Relaxed point defects in MgAsCaI (P-3m1)

Each is one defect in a periodic cell, named by the atoms that it adds and removes. Nearby atoms may have rearranged, and its site needn't be the most stable one. Unless it was free, the lattice is the bulk crystal's, which may come from another functional.

As in place of one I atom (As15Ca14I13Mg14, charge -2), relaxed in r2SCAN+rVV10:
56
Lattice="-8.7232 -7.5545 0 -10.904 3.7773 0 0 0 -14.1597" pbc="T T T"
Mg -13.083 -5.033 -13.237
Mg -15.274 -1.27 -13.237
Mg -10.891 -1.265 -13.235
Mg -6.542 -1.266 -13.231
Mg -2.183 -1.246 -13.236
Mg -8.727 2.517 -13.237
As -10.994 -6.334 -12.446
As -17.368 -2.572 -12.442
As -13.082 -2.509 -12.425
As -4.354 -2.523 -12.423
As -8.718 -2.428 -12.436
As -10.91 1.26 -12.426
As -6.541 1.261 -12.426
Mg -8.727 -5.048 -12.269
Ca -15.287 -3.771 -10.657
Ca -13.086 -0.002 -10.681
Ca -8.717 -0.021 -10.659
Ca -4.346 0.018 -10.655
Ca -10.922 -3.759 -10.443
Ca -6.523 -3.777 -10.445
Ca -10.914 3.742 -10.43
As -8.727 -5.044 -9.468
I -13.165 -5.058 -8.775
I -15.172 -1.297 -8.783
I -2.271 -1.33 -8.777
I -6.52 -1.184 -8.79
I -10.915 -1.148 -8.782
I -8.663 2.455 -8.78
I -10.91 -6.296 -5.429
I -17.432 -2.521 -5.433
I -13.081 -2.518 -5.36
I -8.724 -2.5 -5.432
I -4.363 -2.516 -5.356
I -10.898 1.267 -5.362
I -6.538 1.266 -5.331
Ca -8.719 -7.517 -3.563
Ca -10.872 -3.793 -3.566
Ca -6.575 -3.791 -3.563
Ca -15.285 -3.758 -3.528
Ca -13.084 0.002 -3.539
Ca -8.723 -0.027 -3.526
Ca -4.335 0.013 -3.526
As -8.724 -5.035 -1.903
As -13.079 -5.027 -1.798
As -15.279 -1.252 -1.802
As -10.901 -1.272 -1.802
As -6.539 -1.266 -1.793
As -2.169 -1.25 -1.8
As -8.73 2.52 -1.799
Mg -13.088 -2.507 -0.967
Mg -4.352 -2.513 -0.965
Mg -10.905 1.256 -0.967
Mg -6.54 1.262 -0.965
Mg -10.819 -6.236 -0.906
Mg -8.719 -2.616 -0.903
Mg -17.536 -2.468 -0.905

As in place of one I atom (As15Ca14I13Mg14, charge -1, atomic moments summing to 0.4 μB), relaxed in r2SCAN+rVV10:
56
Lattice="-8.7232 -7.5545 0 -10.904 3.7773 0 0 0 -14.1597" pbc="T T T"
Mg -13.079 -5.032 -13.207
Mg -15.275 -1.257 -13.209
Mg -10.902 -1.272 -13.212
Mg -6.536 -1.267 -13.209
Mg -2.17 -1.255 -13.211
Mg -8.729 2.516 -13.208
Mg -8.723 -5.039 -13.12
As -10.925 -6.305 -12.42
As -17.427 -2.533 -12.416
As -13.089 -2.514 -12.406
As -8.718 -2.491 -12.421
As -4.351 -2.513 -12.404
As -10.9 1.251 -12.405
As -6.539 1.261 -12.406
Ca -15.284 -3.771 -10.622
Ca -13.082 -0.006 -10.634
Ca -8.714 -0.022 -10.627
Ca -4.341 0.013 -10.621
Ca -8.725 -7.531 -10.508
Ca -10.862 -3.799 -10.514
Ca -6.574 -3.801 -10.516
As -8.716 -5.056 -9.221
I -13.137 -5.043 -8.791
I -15.213 -1.282 -8.788
I -2.225 -1.302 -8.783
I -10.911 -1.209 -8.791
I -6.519 -1.227 -8.794
I -8.691 2.47 -8.792
I -10.89 -6.278 -5.385
I -17.465 -2.5 -5.386
I -13.08 -2.517 -5.362
I -8.726 -2.529 -5.384
I -4.368 -2.517 -5.357
I -10.907 1.274 -5.359
I -6.54 1.268 -5.35
Ca -8.724 -7.539 -3.533
Ca -15.278 -3.766 -3.541
Ca -10.899 -3.78 -3.534
Ca -6.556 -3.778 -3.532
Ca -13.088 0.003 -3.541
Ca -8.724 -0.007 -3.541
Ca -4.352 0.01 -3.542
As -13.089 -5.03 -1.78
As -8.726 -5.033 -1.756
As -15.272 -1.253 -1.782
As -10.909 -1.262 -1.785
As -6.536 -1.254 -1.779
As -2.176 -1.257 -1.782
As -8.726 2.515 -1.778
Mg -10.903 -6.287 -0.933
Mg -17.454 -2.514 -0.931
Mg -13.094 -2.508 -0.945
Mg -8.72 -2.514 -0.935
Mg -4.354 -2.51 -0.944
Mg -10.904 1.254 -0.947
Mg -6.541 1.265 -0.945

As in place of one Ca atom (As15Ca13I14Mg14, charge +1), relaxed in r2SCAN+rVV10:
56
Lattice="-8.7232 -7.5545 0 -10.904 3.7773 0 0 0 -14.1597" pbc="T T T"
Mg -13.098 -5.026 -13.186
Mg -8.736 -4.969 -13.236
Mg -15.259 -1.262 -13.185
Mg -10.921 -1.283 -13.185
Mg -6.55 -1.267 -13.199
Mg -2.239 -1.311 -13.232
Mg -8.662 2.476 -13.232
As -10.813 -6.359 -12.353
As -17.55 -2.577 -12.352
As -8.743 -2.49 -12.357
As -4.391 -2.546 -12.363
As -6.51 1.244 -12.359
As -10.897 1.359 -12.35
As -13.099 -2.522 -12.343
As -8.724 -7.538 -11.075
Ca -4.37 -0.027 -10.555
Ca -15.268 -3.794 -10.539
Ca -10.903 -3.768 -10.537
Ca -6.566 -3.769 -10.545
Ca -13.103 -0.004 -10.542
Ca -8.709 0.003 -10.548
I -8.734 -5.214 -8.916
I -2.03 -1.175 -8.925
I -8.883 2.599 -8.928
I -15.28 -1.262 -8.752
I -13.097 -5.057 -8.75
I -10.899 -1.257 -8.75
I -6.544 -1.262 -8.728
I -10.904 -6.287 -5.367
I -17.438 -2.529 -5.373
I -8.742 -2.533 -5.372
I -4.356 -2.519 -5.371
I -10.92 1.255 -5.373
I -6.544 1.263 -5.37
I -13.094 -2.512 -5.342
Ca -6.553 -3.78 -3.551
Ca -8.725 0 -3.554
Ca -4.361 -0.007 -3.551
Ca -0.003 -0.004 -3.579
Ca -15.268 -3.787 -3.536
Ca -10.908 -3.78 -3.533
Ca -13.093 0.003 -3.536
As -8.73 -5.02 -1.762
As -6.549 -1.263 -1.755
As -2.201 -1.277 -1.761
As -8.704 2.505 -1.762
As -13.051 -5.049 -1.706
As -15.297 -1.291 -1.706
As -10.922 -1.226 -1.709
Mg -10.862 -6.328 -0.959
Mg -17.498 -2.545 -0.959
Mg -10.901 1.31 -0.956
Mg -13.092 -2.519 -0.921
Mg -8.733 -2.486 -0.942
Mg -4.393 -2.535 -0.941
Mg -6.515 1.242 -0.94

As in place of one Ca atom (As15Ca13I14Mg14, charge -1), loosely relaxed in r2SCAN+rVV10:
56
Lattice="-8.7232 -7.5545 0 -10.904 3.7773 0 0 0 -14.1597" pbc="T T T"
Mg -8.622 2.451 -13.285
Mg -13.114 -4.991 -13.234
Mg -15.244 -1.256 -13.197
Mg -10.895 -1.283 -13.188
Mg -6.552 -1.272 -13.201
Mg -8.818 -5.044 -13.147
Mg -2.211 -1.159 -13.144
As -17.506 -2.467 -12.477
As -10.973 1.291 -12.462
As -11.003 -6.219 -12.441
As -13.103 -2.49 -12.388
As -8.735 -2.485 -12.387
As -4.386 -2.524 -12.392
As -6.501 1.228 -12.436
As -9.877 3.184 -11.079
Ca -15.473 -3.902 -10.574
Ca -10.901 -3.807 -10.586
Ca -6.627 -3.767 -10.571
Ca -13.144 0.03 -10.567
Ca -4.291 0.02 -10.589
Ca -8.716 0.194 -10.577
I -8.744 -5.08 -8.853
I -13.125 -5.008 -8.805
I -15.339 -1.319 -8.819
I -2.176 -1.261 -8.831
I -10.903 -1.222 -8.834
I -6.538 -1.232 -8.813
I -8.594 2.402 -8.399
I -10.922 -6.275 -5.39
I -13.097 -2.478 -5.376
I -8.747 -2.499 -5.382
I -4.376 -2.512 -5.371
I -17.474 -2.48 -5.337
I -6.508 1.24 -5.29
I -10.946 1.268 -5.319
Ca -15.273 -3.752 -3.554
Ca -8.768 -7.52 -3.546
Ca -10.923 -3.763 -3.549
Ca -6.57 -3.75 -3.536
Ca -13.119 0.022 -3.526
Ca -8.737 -0.002 -3.536
Ca -4.345 0.001 -3.538
As -13.119 -4.992 -1.822
As -8.763 -5.018 -1.775
As -6.551 -1.263 -1.776
As -15.295 -1.247 -1.758
As -2.205 -1.225 -1.762
As -8.723 2.523 -1.796
As -10.919 -1.23 -1.75
Mg -17.496 -2.506 -0.984
Mg -6.515 1.248 -0.98
Mg -10.927 1.309 -0.981
Mg -10.963 -6.245 -0.929
Mg -13.1 -2.49 -0.936
Mg -8.732 -2.513 -0.92
Mg -4.364 -2.503 -0.921

As in place of one Ca atom (As15Ca13I14Mg14, charge -3), relaxed in r2SCAN+rVV10:
56
Lattice="-8.7232 -7.5545 0 -10.904 3.7773 0 0 0 -14.1597" pbc="T T T"
Mg -10.88 -1.665 -13.251
Mg -13.221 -4.989 -13.211
Mg -15.179 -1.125 -13.19
Mg -6.549 -1.211 -13.117
Mg -8.711 -5.188 -13.03
Mg -1.947 -1.128 -13.016
Mg -8.988 2.624 -13.006
As -10.947 0.761 -12.901
As -11.064 -6.153 -12.461
As -17.289 -2.398 -12.472
As -8.653 -2.612 -12.384
As -13.137 -2.533 -12.384
As -4.283 -2.393 -12.391
As -6.669 1.314 -12.389
As -10.896 2.411 -11.107
Ca -15.378 -3.764 -10.6
Ca -10.863 -3.837 -10.595
Ca -6.529 -3.82 -10.618
Ca -4.321 0.041 -10.588
Ca -12.905 0.29 -10.598
Ca -8.926 0.255 -10.596
I -8.691 -5.184 -8.936
I -6.663 -1.23 -8.901
I -13.078 -4.984 -8.791
I -10.921 -1.291 -8.788
I -15.172 -1.206 -8.847
I -2.555 -1.254 -8.486
I -8.409 2.504 -8.475
I -10.913 -6.259 -5.375
I -13.093 -2.499 -5.379
I -8.711 -2.51 -5.369
I -17.446 -2.436 -5.369
I -4.413 -2.488 -5.309
I -10.89 1.283 -5.332
I -6.512 1.257 -5.325
Ca -8.72 -7.477 -3.52
Ca -10.903 -3.777 -3.519
Ca -15.294 -3.732 -3.531
Ca -6.559 -3.749 -3.458
Ca -13.102 0.023 -3.532
Ca -8.693 -0.011 -3.511
Ca -4.346 0.039 -3.471
As -13.168 -4.998 -1.806
As -10.882 -1.34 -1.832
As -15.233 -1.162 -1.796
As -2.157 -1.162 -1.786
As -8.745 2.597 -1.812
As -8.721 -5.044 -1.75
As -6.533 -1.218 -1.72
Mg -10.9 1.248 -1.171
Mg -10.969 -6.205 -0.898
Mg -8.654 -2.568 -0.897
Mg -17.382 -2.457 -0.901
Mg -13.129 -2.494 -0.944
Mg -4.281 -2.397 -0.88
Mg -6.661 1.323 -0.886

As in place of one Ca atom (As15Ca13I14Mg14, charge -2, atomic moments summing to 0.5 μB), relaxed in r2SCAN+rVV10:
56
Lattice="-8.7232 -7.5545 0 -10.904 3.7773 0 0 0 -14.1597" pbc="T T T"
Mg -13.195 -4.966 -13.225
Mg -10.862 -1.564 -13.24
Mg -15.236 -1.175 -13.204
Mg -8.82 2.589 -13.17
Mg -8.731 -5.165 -13.062
Mg -6.541 -1.228 -13.129
Mg -2.006 -1.121 -13.051
As -10.866 0.915 -12.789
As -11.06 -6.158 -12.465
As -8.66 -2.591 -12.379
As -17.354 -2.471 -12.448
As -13.12 -2.488 -12.386
As -4.292 -2.438 -12.387
As -6.625 1.303 -12.389
As -11.02 2.453 -10.936
Ca -15.332 -3.76 -10.592
Ca -10.85 -3.841 -10.592
Ca -6.559 -3.828 -10.597
Ca -4.316 0.034 -10.601
Ca -13.015 0.123 -10.585
Ca -8.889 0.235 -10.543
I -8.7 -5.182 -8.911
I -6.617 -1.236 -8.877
I -13.063 -5.005 -8.791
I -10.924 -1.296 -8.784
I -15.218 -1.227 -8.804
I -2.436 -1.287 -8.579
I -8.396 2.521 -8.507
I -10.917 -6.254 -5.377
I -13.092 -2.489 -5.374
I -8.719 -2.5 -5.371
I -17.452 -2.446 -5.364
I -4.405 -2.476 -5.336
I -10.89 1.287 -5.327
I -6.522 1.267 -5.325
Ca -8.734 -7.478 -3.529
Ca -10.904 -3.763 -3.526
Ca -15.292 -3.73 -3.536
Ca -6.556 -3.74 -3.488
Ca -13.115 0.036 -3.544
Ca -8.699 -0.009 -3.513
Ca -4.348 0.038 -3.49
As -13.158 -4.981 -1.808
As -8.73 -5.035 -1.755
As -10.884 -1.303 -1.797
As -15.25 -1.174 -1.791
As -2.177 -1.168 -1.776
As -8.741 2.572 -1.798
As -6.531 -1.23 -1.726
Mg -10.935 1.269 -1.147
Mg -13.122 -2.474 -0.952
Mg -10.972 -6.201 -0.912
Mg -8.662 -2.561 -0.9
Mg -17.414 -2.456 -0.918
Mg -4.3 -2.422 -0.888
Mg -6.607 1.298 -0.916

As in place of one Mg atom (As15Ca14I14Mg13, charge +3), relaxed in r2SCAN+rVV10:
56
Lattice="-8.7232 -7.5545 0 -10.904 3.7773 0 0 0 -14.1597" pbc="T T T"
Mg -13.112 -4.996 -13.256
As -8.728 -5.041 -13.289
Mg -10.998 -1.312 -13.252
Mg -6.506 -1.266 -13.254
Mg -8.753 2.465 -13.257
Mg -2.1 -1.323 -13.249
Mg -15.272 -1.166 -13.249
As -10.738 -6.215 -12.472
As -8.744 -2.683 -12.473
As -17.605 -2.424 -12.472
As -13.17 -2.527 -12.365
As -4.335 -2.449 -12.361
As -10.857 1.192 -12.363
As -6.544 1.262 -12.354
Ca -13.092 -0.005 -10.55
Ca -10.939 -3.753 -10.501
Ca -6.516 -3.757 -10.498
Ca -10.907 3.732 -10.496
Ca -15.137 -3.839 -10.436
Ca -4.494 -0.09 -10.435
Ca -8.746 0.138 -10.439
I -8.731 -5.04 -8.785
I -15.28 -1.276 -8.756
I -10.902 -1.255 -8.754
I -2.202 -1.252 -8.755
I -13.005 -5.116 -8.697
I -6.657 -1.29 -8.692
I -8.703 2.614 -8.69
I -13.136 -2.495 -5.443
I -4.314 -2.477 -5.444
I -10.894 1.212 -5.443
I -6.537 1.267 -5.419
I -10.836 -6.263 -5.303
I -8.733 -2.575 -5.308
I -17.506 -2.478 -5.312
Ca -15.267 -3.786 -3.634
Ca -11.037 -3.704 -3.604
Ca -6.417 -3.693 -3.606
Ca -13.086 0.002 -3.623
Ca -8.711 0.01 -3.631
Ca -4.372 0.007 -3.63
Ca -10.898 3.631 -3.598
As -13.108 -5.028 -1.781
As -10.945 -1.27 -1.783
As -2.156 -1.285 -1.777
As -15.264 -1.223 -1.78
As -6.526 -1.243 -1.779
As -8.718 2.492 -1.781
As -8.726 -5.034 -1.607
Mg -10.992 -6.349 -1.067
Mg -17.358 -2.565 -1.067
Mg -8.732 -2.408 -1.063
Mg -13.136 -2.513 -0.972
Mg -4.341 -2.478 -0.969
Mg -10.883 1.219 -0.973
Mg -6.541 1.262 -0.976

Ca in place of one I atom (As14Ca15I13Mg14, charge +1), relaxed in r2SCAN+rVV10:
56
Lattice="-8.7232 -7.5545 0 -10.904 3.7773 0 0 0 -14.1597" pbc="T T T"
Mg -13.083 -5.037 -13.226
Mg -8.723 -5.041 -13.237
Mg -15.259 -1.264 -13.232
Mg -10.907 -1.254 -13.232
Mg -6.541 -1.265 -13.229
Mg -2.185 -1.267 -13.23
Mg -8.727 2.513 -13.223
As -10.913 -6.306 -12.441
As -17.433 -2.524 -12.441
As -13.079 -2.518 -12.417
As -8.726 -2.505 -12.448
As -4.365 -2.524 -12.418
As -10.909 1.263 -12.413
As -6.542 1.257 -12.41
Ca -8.719 -7.455 -10.67
Ca -10.819 -3.824 -10.681
Ca -6.625 -3.825 -10.679
Ca -15.241 -3.774 -10.638
Ca -13.085 0.002 -10.632
Ca -8.737 0.005 -10.635
Ca -4.369 -0.023 -10.645
I -13.022 -5.053 -8.82
I -10.899 -1.32 -8.809
I -6.569 -1.313 -8.813
I -15.323 -1.245 -8.811
I -2.151 -1.221 -8.815
I -8.738 2.561 -8.82
Ca -8.725 -5.021 -7.473
I -10.881 -6.276 -5.444
I -17.469 -2.501 -5.444
I -13.081 -2.526 -5.411
I -8.726 -2.531 -5.445
I -4.373 -2.506 -5.404
I -10.888 1.275 -5.407
I -6.54 1.265 -5.402
Ca -13.082 0.004 -3.585
Ca -15.227 -3.796 -3.546
Ca -10.937 -3.754 -3.509
Ca -6.507 -3.76 -3.509
Ca -8.725 0.047 -3.545
Ca -4.399 -0.021 -3.545
Ca -10.907 3.74 -3.509
As -13.084 -5.039 -1.801
As -8.723 -5.036 -1.82
As -15.262 -1.261 -1.811
As -10.901 -1.252 -1.812
As -6.545 -1.256 -1.802
As -2.186 -1.259 -1.81
As -8.719 2.52 -1.8
Mg -10.905 -6.299 -0.966
Mg -17.438 -2.515 -0.966
Mg -13.082 -2.508 -0.959
Mg -8.728 -2.509 -0.969
Mg -4.356 -2.52 -0.959
Mg -10.911 1.262 -0.957
Mg -6.541 1.262 -0.952

Ca in place of one I atom (As14Ca15I13Mg14, charge +3), loosely relaxed in r2SCAN+rVV10:
56
Lattice="-8.7232 -7.5545 0 -10.904 3.7773 0 0 0 -14.1597" pbc="T T T"
Mg -8.714 -5.044 -13.255
Mg -15.265 -1.262 -13.273
Mg -10.896 -1.266 -13.275
Mg -2.168 -1.263 -13.272
Mg -13.097 -5.054 -13.248
Mg -6.533 -1.245 -13.242
Mg -8.694 2.506 -13.238
As -13.11 -2.5 -12.453
As -10.878 -6.293 -12.392
As -17.45 -2.512 -12.387
As -8.712 -2.54 -12.39
As -4.318 -2.506 -12.447
As -10.891 1.22 -12.445
As -6.53 1.255 -12.38
Ca -11.042 -3.693 -10.87
Ca -6.372 -3.701 -10.836
Ca -10.884 3.599 -10.838
Ca -15.241 -3.781 -10.614
Ca -13.064 -0.005 -10.612
Ca -8.708 -0.008 -10.619
Ca -4.345 -0.015 -10.618
I -12.899 -5.033 -8.797
I -10.843 -1.416 -8.797
I -6.582 -1.397 -8.796
I -15.347 -1.236 -8.809
I -2.07 -1.17 -8.796
I -8.77 2.594 -8.814
Ca -8.877 -4.955 -7.017
I -17.505 -2.483 -5.502
I -10.968 -6.324 -5.406
I -13.083 -2.533 -5.408
I -8.742 -2.459 -5.413
I -4.391 -2.506 -5.406
I -10.885 1.289 -5.409
I -6.554 1.268 -5.408
Ca -15.218 -3.805 -3.553
Ca -13.084 0.009 -3.619
Ca -6.5 -3.751 -3.501
Ca -10.968 -3.744 -3.475
Ca -4.457 -0.044 -3.517
Ca -8.728 0.098 -3.52
Ca -10.912 3.724 -3.496
As -13.087 -5.049 -1.788
As -8.726 -5.037 -1.832
As -15.276 -1.266 -1.82
As -10.896 -1.257 -1.809
As -6.563 -1.26 -1.781
As -2.186 -1.251 -1.811
As -8.715 2.538 -1.784
Mg -10.896 -6.293 -0.976
Mg -17.452 -2.505 -0.972
Mg -13.093 -2.504 -0.992
Mg -8.727 -2.527 -0.973
Mg -4.351 -2.52 -0.989
Mg -10.911 1.257 -0.986
Mg -6.543 1.263 -0.946

Ca in place of one I atom (As14Ca15I13Mg14, charge +2, atomic moments summing to 0.2 μB), relaxed in r2SCAN+rVV10:
56
Lattice="-8.7232 -7.5545 0 -10.904 3.7773 0 0 0 -14.1597" pbc="T T T"
Mg -8.719 -5.042 -13.256
Mg -13.089 -5.045 -13.236
Mg -15.257 -1.266 -13.246
Mg -10.901 -1.255 -13.247
Mg -6.539 -1.256 -13.235
Mg -2.182 -1.268 -13.245
Mg -8.712 2.51 -13.229
As -10.896 -6.3 -12.419
As -17.442 -2.517 -12.417
As -13.085 -2.514 -12.426
As -8.72 -2.523 -12.421
As -4.351 -2.52 -12.425
As -10.902 1.252 -12.421
As -6.537 1.256 -12.398
Ca -10.927 -3.764 -10.77
Ca -6.506 -3.766 -10.756
Ca -10.894 3.746 -10.749
Ca -15.24 -3.777 -10.629
Ca -13.075 -0.002 -10.622
Ca -8.726 0.003 -10.627
Ca -4.36 -0.021 -10.633
I -12.974 -5.043 -8.809
I -10.874 -1.367 -8.799
I -6.578 -1.356 -8.807
I -15.342 -1.241 -8.807
I -2.113 -1.199 -8.805
I -8.755 2.582 -8.814
Ca -8.781 -4.993 -7.283
I -17.489 -2.49 -5.476
I -10.907 -6.285 -5.442
I -13.083 -2.528 -5.41
I -8.737 -2.506 -5.44
I -4.379 -2.506 -5.405
I -10.887 1.279 -5.406
I -6.545 1.267 -5.403
Ca -13.083 0.006 -3.594
Ca -15.224 -3.797 -3.547
Ca -6.504 -3.756 -3.506
Ca -10.949 -3.749 -3.496
Ca -4.42 -0.03 -3.533
Ca -8.726 0.068 -3.533
Ca -10.91 3.735 -3.504
As -13.084 -5.044 -1.795
As -8.724 -5.036 -1.827
As -15.268 -1.265 -1.81
As -10.897 -1.253 -1.806
As -6.554 -1.258 -1.793
As -2.187 -1.255 -1.806
As -8.718 2.529 -1.792
Mg -10.901 -6.296 -0.97
Mg -17.444 -2.51 -0.968
Mg -13.084 -2.508 -0.971
Mg -8.727 -2.517 -0.97
Mg -4.356 -2.521 -0.97
Mg -10.91 1.263 -0.968
Mg -6.542 1.263 -0.952

Ca in place of one As atom (As13Ca15I14Mg14, charge +1, atomic moments summing to 0.6 μB), loosely relaxed in r2SCAN+rVV10:
56
Lattice="-8.7232 -7.5545 0 -10.904 3.7773 0 0 0 -14.1597" pbc="T T T"
Mg -13.078 -5.045 -13.184
Mg -8.729 -5.044 -13.2
Mg -15.295 -1.271 -13.175
Mg -10.889 -1.289 -13.173
Mg -6.546 -1.274 -13.181
Mg -2.175 -1.24 -13.172
Mg -8.728 2.517 -13.182
As -10.894 -6.286 -12.406
As -17.467 -2.518 -12.41
As -13.096 -2.519 -12.351
As -8.719 -2.539 -12.408
As -6.542 1.254 -12.367
As -4.356 -2.519 -12.347
As -10.904 1.245 -12.347
Ca -8.707 -7.538 -10.609
Ca -15.269 -3.789 -10.59
Ca -10.902 -3.809 -10.605
Ca -6.574 -3.776 -10.605
Ca -13.089 -0.007 -10.586
Ca -8.719 0 -10.587
Ca -4.368 -0.003 -10.587
I -13.084 -5.051 -8.755
I -8.731 -5.044 -8.752
I -10.899 -1.312 -8.799
I -6.551 -1.266 -8.754
I -15.323 -1.249 -8.802
I -2.142 -1.239 -8.802
I -8.726 2.521 -8.756
I -13.446 -2.39 -5.458
I -4.065 -2.264 -5.469
I -10.809 0.908 -5.461
I -6.537 1.256 -5.297
I -10.826 -6.202 -5.239
I -8.683 -2.621 -5.248
I -17.565 -2.496 -5.245
Ca -11.437 -3.473 -3.61
Ca -6.003 -3.477 -3.623
Ca -10.904 3.174 -3.585
Ca -13.076 0.004 -3.453
Ca -8.721 -5.023 -3.398
Ca -15.358 -3.808 -3.415
Ca -8.652 -0.069 -3.413
Ca -4.337 0.086 -3.412
As -13.118 -4.998 -1.727
As -15.258 -1.256 -1.738
As -10.912 -1.26 -1.737
As -6.477 -1.258 -1.727
As -2.185 -1.272 -1.731
As -8.74 2.457 -1.724
Mg -10.767 -6.194 -1.013
Mg -8.703 -2.682 -1.004
Mg -17.601 -2.452 -1.012
Mg -6.539 1.252 -0.889
Mg -13.102 -2.489 -0.848
Mg -4.327 -2.525 -0.846
Mg -10.922 1.226 -0.843

Ca in place of one As atom (As13Ca15I14Mg14, charge +3), relaxed in r2SCAN+rVV10:
56
Lattice="-8.7232 -7.5545 0 -10.904 3.7773 0 0 0 -14.1597" pbc="T T T"
Mg -13.094 -5.024 -13.154
Mg -8.725 -5.041 -13.163
Mg -6.518 -1.267 -13.155
Mg -8.73 2.494 -13.158
Mg -10.931 -1.291 -13.141
Mg -2.147 -1.269 -13.133
Mg -15.279 -1.232 -13.134
As -10.897 -6.291 -12.389
As -17.456 -2.519 -12.393
As -13.112 -2.518 -12.366
As -8.721 -2.526 -12.399
As -4.341 -2.5 -12.36
As -10.892 1.232 -12.367
As -6.539 1.255 -12.398
Ca -19.589 -3.771 -10.57
Ca -15.258 -3.79 -10.55
Ca -10.917 -3.814 -10.57
Ca -6.571 -3.752 -10.573
Ca -13.083 -0.004 -10.554
Ca -8.717 0.011 -10.551
Ca -4.37 -0.004 -10.546
I -8.727 -5.04 -8.756
I -10.899 -1.32 -8.791
I -15.321 -1.235 -8.798
I -2.127 -1.234 -8.793
I -13.082 -5.051 -8.733
I -6.553 -1.259 -8.738
I -8.712 2.523 -8.734
I -13.615 -2.314 -5.575
I -3.95 -2.188 -5.576
I -10.805 0.722 -5.576
I -6.538 1.26 -5.346
I -10.769 -6.166 -5.25
I -8.677 -2.705 -5.241
I -17.639 -2.472 -5.239
Ca -11.528 -3.403 -3.851
Ca -5.916 -3.438 -3.821
Ca -10.914 3.052 -3.833
Ca -15.372 -3.815 -3.482
Ca -8.636 -0.078 -3.483
Ca -13.083 0.003 -3.509
Ca -4.334 0.101 -3.493
Ca -8.741 -5.044 -3.27
As -13.052 -5.002 -1.788
As -10.93 -1.315 -1.789
As -6.498 -1.31 -1.784
As -15.308 -1.217 -1.778
As -2.136 -1.235 -1.786
As -8.761 2.51 -1.779
Mg -10.947 -6.315 -0.855
Mg -17.42 -2.542 -0.86
Mg -13.127 -2.504 -0.866
Mg -8.717 -2.479 -0.861
Mg -4.322 -2.498 -0.857
Mg -10.902 1.219 -0.866
Mg -6.534 1.247 -0.913

Ca in place of one As atom (As13Ca15I14Mg14, charge -1, atomic moments summing to 0.6 μB), loosely relaxed in r2SCAN+rVV10:
56
Lattice="-8.7232 -7.5545 0 -10.904 3.7773 0 0 0 -14.1597" pbc="T T T"
Mg -13.025 -5.056 -13.204
Mg -15.351 -1.288 -13.194
Mg -10.863 -1.301 -13.19
Mg -6.586 -1.287 -13.201
Mg -2.177 -1.193 -13.192
Mg -8.713 2.541 -13.198
Mg -8.715 -5.021 -13.131
As -6.528 1.259 -12.357
As -10.887 -6.282 -12.34
As -17.465 -2.528 -12.33
As -13.102 -2.513 -12.35
As -8.722 -2.518 -12.322
As -4.363 -2.515 -12.345
As -10.903 1.256 -12.342
Ca -8.708 -7.54 -10.606
Ca -15.276 -3.781 -10.609
Ca -10.9 -3.796 -10.601
Ca -6.568 -3.774 -10.599
Ca -13.092 0 -10.636
Ca -8.718 -0.006 -10.605
Ca -4.358 0.01 -10.608
I -13.1 -5.033 -8.753
I -10.927 -1.279 -8.796
I -6.539 -1.256 -8.754
I -2.15 -1.261 -8.8
I -15.289 -1.237 -8.795
I -8.729 -5.044 -8.747
I -8.721 2.502 -8.748
I -10.888 -6.236 -5.37
I -17.499 -2.558 -5.362
I -8.682 -2.552 -5.386
I -13.392 -2.41 -5.398
I -4.104 -2.298 -5.418
I -10.829 0.942 -5.404
I -6.53 1.251 -5.229
Ca -8.717 -5.038 -3.646
Ca -6.087 -3.475 -3.552
Ca -11.354 -3.491 -3.516
Ca -10.876 3.221 -3.501
Ca -15.387 -3.78 -3.365
Ca -8.665 -0.138 -3.357
Ca -13.097 0.009 -3.404
Ca -4.271 0.107 -3.364
As -13.081 -4.986 -1.698
As -15.33 -1.263 -1.709
As -2.181 -1.266 -1.706
As -10.941 -1.239 -1.702
As -6.469 -1.247 -1.696
As -8.718 2.406 -1.702
Mg -10.449 -6.081 -1.119
Mg -8.756 -2.925 -1.142
Mg -17.902 -2.426 -1.112
Mg -13.138 -2.473 -0.854
Mg -4.324 -2.525 -0.852
Mg -6.504 1.249 -0.89
Mg -10.928 1.226 -0.842

Ca in place of one As atom (As13Ca15I14Mg14, charge -3), relaxed in r2SCAN+rVV10:
56
Lattice="-8.7232 -7.5545 0 -10.904 3.7773 0 0 0 -14.1597" pbc="T T T"
Mg -12.971 -5.1 -13.195
Mg -8.731 -5.032 -13.175
Mg -10.781 -1.375 -13.185
Mg -15.414 -1.316 -13.195
Mg -6.653 -1.341 -13.198
Mg -2.154 -1.118 -13.192
Mg -8.73 2.641 -13.197
As -13.093 -2.526 -12.337
As -4.365 -2.514 -12.337
As -10.894 1.251 -12.33
As -6.546 1.253 -12.34
As -10.889 -6.289 -12.159
As -17.469 -2.511 -12.158
As -8.716 -2.538 -12.134
Ca -13.085 -0.002 -10.694
Ca -8.714 -7.534 -10.568
Ca -15.296 -3.776 -10.619
Ca -10.891 -3.805 -10.561
Ca -6.568 -3.782 -10.559
Ca -8.712 -0.021 -10.603
Ca -4.349 0.013 -10.619
I -10.961 -1.261 -8.756
I -2.164 -1.307 -8.76
I -15.231 -1.222 -8.763
I -13.16 -5.016 -8.747
I -6.473 -1.224 -8.731
I -8.727 2.45 -8.726
I -8.729 -5.05 -8.635
I -11.218 -6.22 -5.577
I -17.323 -2.703 -5.555
I -8.546 -2.324 -5.582
I -13.377 -2.39 -5.379
I -4.091 -2.313 -5.376
I -10.837 0.959 -5.38
I -6.55 1.262 -5.161
Ca -8.755 -5.055 -4.404
Ca -11.392 -3.561 -3.459
Ca -6.126 -3.487 -3.507
Ca -10.835 3.232 -3.421
Ca -15.417 -3.752 -3.28
Ca -8.667 -0.171 -3.28
Ca -13.078 -0.001 -3.339
Ca -4.255 0.117 -3.285
As -13.163 -4.971 -1.663
As -10.902 -1.297 -1.68
As -2.145 -1.284 -1.682
As -15.283 -1.237 -1.694
As -6.438 -1.238 -1.671
As -8.742 2.406 -1.669
Mg -10.215 -5.902 -1.496
Mg -7.211 -5.88 -1.476
Mg -8.756 -3.304 -1.492
Mg -6.537 1.252 -0.85
Mg -13.13 -2.47 -0.822
Mg -4.298 -2.51 -0.829
Mg -10.916 1.18 -0.815
